Relaxed structures from a DFT study of H2 adsorbed on Hf/N-terminated HfN(100)

They can include metastable forms and reference structures, such as a clean host or a free molecule. Learned potentials proposed many of the starting structures, and made any amorphous part.

A slab (H2Hf40N40), relaxed in rev-vdW-DF2 with the first 40 atoms held:
82
Lattice="10.1277 0 0 0 10.1277 0 0 0 22.5" pbc="T T F"
N 0.01 0 6
Hf 5.074 0 6
N 3.048 1.013 6
Hf 8.112 1.013 6
Hf 1.023 2.026 6
N 6.087 2.026 6
Hf 4.061 3.038 6
N 9.125 3.038 6
N 2.035 4.051 6
Hf 7.099 4.051 6
Hf 0.01 5.064 6
N 5.074 5.064 6
Hf 3.048 6.077 6
N 8.112 6.077 6
N 1.023 7.089 6
Hf 6.087 7.089 6
N 4.061 8.102 6
Hf 9.125 8.102 6
Hf 2.035 9.115 6
N 7.099 9.115 6
Hf 0.01 0 8.265
N 5.074 0 8.265
Hf 3.048 1.013 8.265
N 8.112 1.013 8.265
N 1.023 2.026 8.265
Hf 6.087 2.026 8.265
N 4.061 3.038 8.265
Hf 9.125 3.038 8.265
Hf 2.035 4.051 8.265
N 7.099 4.051 8.265
N 0.01 5.064 8.265
Hf 5.074 5.064 8.265
N 3.048 6.077 8.265
Hf 8.112 6.077 8.265
Hf 1.023 7.089 8.265
N 6.087 7.089 8.265
Hf 4.061 8.102 8.265
N 9.125 8.102 8.265
N 2.035 9.115 8.265
Hf 7.099 9.115 8.265
Hf 5.072 0.002 10.528
Hf 8.111 1.01 10.528
Hf 1.023 2.026 10.529
Hf 4.063 3.041 10.528
Hf 7.101 4.049 10.528
Hf 0.015 5.073 10.539
Hf 3.039 6.082 10.539
N 1.023 7.089 10.53
Hf 6.087 7.089 10.528
Hf 9.134 8.097 10.539
Hf 2.031 9.105 10.539
N 0.01 0 10.556
N 3.046 1.011 10.556
N 6.087 2.026 10.555
N 9.127 3.04 10.556
N 2.036 4.051 10.556
N 5.072 5.066 10.556
N 8.111 6.076 10.552
N 4.062 8.103 10.552
N 7.101 9.113 10.556
Hf 0.01 0.004 12.713
Hf 3.05 1.014 12.713
Hf 6.087 2.026 12.714
Hf 9.123 3.037 12.713
Hf 2.036 4.047 12.713
Hf 5.074 5.063 12.713
Hf 8.109 6.076 12.709
Hf 1.023 7.089 12.727
Hf 4.064 8.103 12.709
Hf 7.099 9.116 12.713
N 5.074 0 12.849
N 7.099 4.051 12.849
N 6.087 7.089 12.85
N 8.113 1.012 12.85
N 1.023 2.025 12.85
N 4.061 3.038 12.85
N 0.003 5.056 12.851
N 3.06 6.076 12.851
N 9.114 8.103 12.851
N 2.042 9.122 12.851
H 1.156 6.727 15.018
H 0.893 7.453 15.018

A slab (H2Hf40N40), relaxed in rev-vdW-DF2 with the first 40 atoms held:
82
Lattice="10.1277 0 0 0 10.1277 0 0 0 22.5" pbc="T T F"
N 0.01 0 6
Hf 5.074 0 6
N 3.048 1.013 6
Hf 8.112 1.013 6
Hf 1.023 2.026 6
N 6.087 2.026 6
Hf 4.061 3.038 6
N 9.125 3.038 6
N 2.035 4.051 6
Hf 7.099 4.051 6
Hf 0.01 5.064 6
N 5.074 5.064 6
Hf 3.048 6.077 6
N 8.112 6.077 6
N 1.023 7.089 6
Hf 6.087 7.089 6
N 4.061 8.102 6
Hf 9.125 8.102 6
Hf 2.035 9.115 6
N 7.099 9.115 6
Hf 0.01 0 8.265
N 5.074 0 8.265
Hf 3.048 1.013 8.265
N 8.112 1.013 8.265
N 1.023 2.026 8.265
Hf 6.087 2.026 8.265
N 4.061 3.038 8.265
Hf 9.125 3.038 8.265
Hf 2.035 4.051 8.265
N 7.099 4.051 8.265
N 0.01 5.064 8.265
Hf 5.074 5.064 8.265
N 3.048 6.077 8.265
Hf 8.112 6.077 8.265
Hf 1.023 7.089 8.265
N 6.087 7.089 8.265
Hf 4.061 8.102 8.265
N 9.125 8.102 8.265
N 2.035 9.115 8.265
Hf 7.099 9.115 8.265
Hf 5.072 0.002 10.528
Hf 8.11 1.011 10.528
Hf 1.023 2.026 10.529
Hf 4.063 3.04 10.528
Hf 7.101 4.049 10.528
Hf 0.015 5.073 10.537
Hf 3.038 6.082 10.541
N 1.023 7.09 10.529
Hf 6.087 7.09 10.528
Hf 9.135 8.097 10.541
Hf 2.031 9.106 10.537
N 0.01 0.001 10.554
N 3.046 1.011 10.556
N 6.087 2.026 10.555
N 9.127 3.04 10.556
N 2.036 4.051 10.554
N 5.072 5.066 10.556
N 8.112 6.076 10.554
N 4.061 8.103 10.554
N 7.101 9.113 10.556
Hf 0.009 0.004 12.711
Hf 3.05 1.014 12.713
Hf 6.087 2.026 12.714
Hf 9.123 3.038 12.713
Hf 2.036 4.047 12.711
Hf 5.074 5.063 12.713
Hf 8.108 6.077 12.711
Hf 1.023 7.09 12.726
Hf 4.065 8.102 12.711
Hf 7.099 9.117 12.713
N 5.074 0 12.849
N 1.023 2.026 12.85
N 7.099 4.051 12.849
N 0.007 5.057 12.849
N 2.038 9.122 12.849
N 8.113 1.013 12.85
N 4.061 3.038 12.85
N 3.06 6.072 12.855
N 6.087 7.09 12.85
N 9.114 8.107 12.855
H 1.363 6.914 15.022
H 0.679 7.269 15.02

A slab (H2Hf40N40), relaxed in rev-vdW-DF2 with the first 40 atoms held:
82
Lattice="10.1277 0 0 0 10.1277 0 0 0 22.5" pbc="T T F"
N 0.01 0 6
Hf 5.074 0 6
N 3.048 1.013 6
Hf 8.112 1.013 6
Hf 1.023 2.026 6
N 6.087 2.026 6
Hf 4.061 3.038 6
N 9.125 3.038 6
N 2.035 4.051 6
Hf 7.099 4.051 6
Hf 0.01 5.064 6
N 5.074 5.064 6
Hf 3.048 6.077 6
N 8.112 6.077 6
N 1.023 7.089 6
Hf 6.087 7.089 6
N 4.061 8.102 6
Hf 9.125 8.102 6
Hf 2.035 9.115 6
N 7.099 9.115 6
Hf 0.01 0 8.265
N 5.074 0 8.265
Hf 3.048 1.013 8.265
N 8.112 1.013 8.265
N 1.023 2.026 8.265
Hf 6.087 2.026 8.265
N 4.061 3.038 8.265
Hf 9.125 3.038 8.265
Hf 2.035 4.051 8.265
N 7.099 4.051 8.265
N 0.01 5.064 8.265
Hf 5.074 5.064 8.265
N 3.048 6.077 8.265
Hf 8.112 6.077 8.265
Hf 1.023 7.089 8.265
N 6.087 7.089 8.265
Hf 4.061 8.102 8.265
N 9.125 8.102 8.265
N 2.035 9.115 8.265
Hf 7.099 9.115 8.265
Hf 5.076 0.002 10.528
Hf 8.114 1.011 10.528
Hf 1.028 2.034 10.537
Hf 4.051 3.044 10.541
N 2.036 4.051 10.529
Hf 7.099 4.051 10.528
Hf 0.02 5.059 10.541
Hf 3.044 6.068 10.537
Hf 6.085 7.091 10.528
Hf 9.123 8.1 10.528
Hf 2.036 9.115 10.529
N 0.013 0.002 10.557
N 3.049 1.012 10.554
N 6.085 2.028 10.556
N 9.125 3.037 10.553
N 5.074 5.065 10.553
N 8.114 6.074 10.556
N 1.022 7.09 10.554
N 4.059 8.1 10.556
N 7.099 9.115 10.555
Hf 0.008 -0.001 12.713
Hf 3.049 1.009 12.711
Hf 6.087 2.024 12.713
Hf 9.121 3.038 12.711
Hf 2.036 4.051 12.727
Hf 5.078 5.064 12.71
Hf 8.112 6.078 12.713
Hf 1.022 7.093 12.711
Hf 4.063 8.103 12.713
Hf 7.099 9.115 12.714
N 8.112 1.013 12.849
N 1.02 2.019 12.849
N 7.099 4.051 12.85
N 3.051 6.083 12.849
N 6.087 7.089 12.849
N 2.036 9.115 12.85
N 5.074 0 12.85
N 4.073 3.034 12.855
N 10.126 5.068 12.855
N 9.125 8.102 12.85
H 2.372 3.85 15.016
H 1.708 4.244 15.019

A slab (H2Hf40N40), relaxed in rev-vdW-DF2 with the first 40 atoms held:
82
Lattice="10.1277 0 0 0 10.1277 0 0 0 22.5" pbc="T T F"
N 0.01 0 6
Hf 5.074 0 6
N 3.048 1.013 6
Hf 8.112 1.013 6
Hf 1.023 2.026 6
N 6.087 2.026 6
Hf 4.061 3.038 6
N 9.125 3.038 6
N 2.035 4.051 6
Hf 7.099 4.051 6
Hf 0.01 5.064 6
N 5.074 5.064 6
Hf 3.048 6.077 6
N 8.112 6.077 6
N 1.023 7.089 6
Hf 6.087 7.089 6
N 4.061 8.102 6
Hf 9.125 8.102 6
Hf 2.035 9.115 6
N 7.099 9.115 6
Hf 0.01 0 8.265
N 5.074 0 8.265
Hf 3.048 1.013 8.265
N 8.112 1.013 8.265
N 1.023 2.026 8.265
Hf 6.087 2.026 8.265
N 4.061 3.038 8.265
Hf 9.125 3.038 8.265
Hf 2.035 4.051 8.265
N 7.099 4.051 8.265
N 0.01 5.064 8.265
Hf 5.074 5.064 8.265
N 3.048 6.077 8.265
Hf 8.112 6.077 8.265
Hf 1.023 7.089 8.265
N 6.087 7.089 8.265
Hf 4.061 8.102 8.265
N 9.125 8.102 8.265
N 2.035 9.115 8.265
Hf 7.099 9.115 8.265
Hf 5.076 0.002 10.528
Hf 8.114 1.011 10.528
Hf 1.027 2.034 10.537
Hf 4.051 3.044 10.541
N 2.035 4.051 10.53
Hf 7.099 4.051 10.528
Hf 0.02 5.058 10.541
Hf 3.044 6.068 10.537
Hf 6.084 7.091 10.528
Hf 9.123 8.1 10.528
Hf 2.035 9.115 10.529
N 0.013 0.002 10.556
N 3.049 1.012 10.554
N 6.085 2.028 10.556
N 9.125 3.037 10.554
N 5.074 5.065 10.554
N 8.114 6.074 10.556
N 1.022 7.09 10.554
N 4.059 8.1 10.556
N 7.099 9.115 10.555
Hf 0.008 -0.001 12.713
Hf 3.049 1.009 12.711
Hf 6.087 2.024 12.713
Hf 9.121 3.038 12.711
Hf 2.035 4.051 12.727
Hf 5.078 5.064 12.711
Hf 8.112 6.078 12.713
Hf 1.022 7.093 12.711
Hf 4.063 8.103 12.713
Hf 7.099 9.115 12.714
N 5.073 0 12.85
N 8.112 1.013 12.849
N 1.02 2.019 12.849
N 7.099 4.051 12.85
N 3.05 6.084 12.849
N 6.087 7.089 12.849
N 9.125 8.102 12.85
N 2.035 9.115 12.85
N 4.072 3.033 12.855
N 10.127 5.069 12.855
H 2.39 3.904 15.022
H 1.678 4.2 15.021

A slab (H2Hf40N40), relaxed in rev-vdW-DF2 with the first 40 atoms held:
82
Lattice="10.1277 0 0 0 10.1277 0 0 0 22.5" pbc="T T F"
N 0.01 0 6
Hf 5.074 0 6
N 3.048 1.013 6
Hf 8.112 1.013 6
Hf 1.023 2.026 6
N 6.087 2.026 6
Hf 4.061 3.038 6
N 9.125 3.038 6
N 2.035 4.051 6
Hf 7.099 4.051 6
Hf 0.01 5.064 6
N 5.074 5.064 6
Hf 3.048 6.077 6
N 8.112 6.077 6
N 1.023 7.089 6
Hf 6.087 7.089 6
N 4.061 8.102 6
Hf 9.125 8.102 6
Hf 2.035 9.115 6
N 7.099 9.115 6
Hf 0.01 0 8.265
N 5.074 0 8.265
Hf 3.048 1.013 8.265
N 8.112 1.013 8.265
N 1.023 2.026 8.265
Hf 6.087 2.026 8.265
N 4.061 3.038 8.265
Hf 9.125 3.038 8.265
Hf 2.035 4.051 8.265
N 7.099 4.051 8.265
N 0.01 5.064 8.265
Hf 5.074 5.064 8.265
N 3.048 6.077 8.265
Hf 8.112 6.077 8.265
Hf 1.023 7.089 8.265
N 6.087 7.089 8.265
Hf 4.061 8.102 8.265
N 9.125 8.102 8.265
N 2.035 9.115 8.265
Hf 7.099 9.115 8.265
N 0.01 0 10.53
Hf 5.074 0 10.529
Hf 8.121 1.008 10.537
Hf 1.017 2.015 10.541
Hf 4.059 3.041 10.528
Hf 7.098 4.049 10.528
Hf 0.01 5.064 10.528
Hf 3.05 6.079 10.528
Hf 6.088 7.087 10.528
Hf 9.13 8.112 10.541
Hf 2.027 9.12 10.537
N 3.049 1.013 10.554
N 6.088 2.023 10.557
N 9.124 3.039 10.554
N 2.033 4.049 10.556
N 5.074 5.064 10.555
N 8.115 6.078 10.556
N 1.024 7.089 10.554
N 4.059 8.105 10.557
N 7.099 9.115 10.554
Hf 0.01 0 12.727
Hf 3.052 1.013 12.711
Hf 6.086 2.027 12.713
Hf 9.125 3.042 12.711
Hf 2.037 4.051 12.713
Hf 5.074 5.064 12.714
Hf 8.111 6.076 12.713
Hf 1.023 7.086 12.711
Hf 4.062 8.101 12.713
Hf 7.096 9.114 12.711
N 5.074 0 12.85
N 8.106 1.015 12.849
N 7.099 4.051 12.849
N 0.01 5.064 12.85
N 3.048 6.077 12.849
N 6.086 7.09 12.85
N 2.042 9.113 12.849
N 1.028 2.037 12.855
N 4.061 3.038 12.85
N 9.12 8.091 12.855
H 0.181 0.345 15.022
H 9.968 9.781 15.022
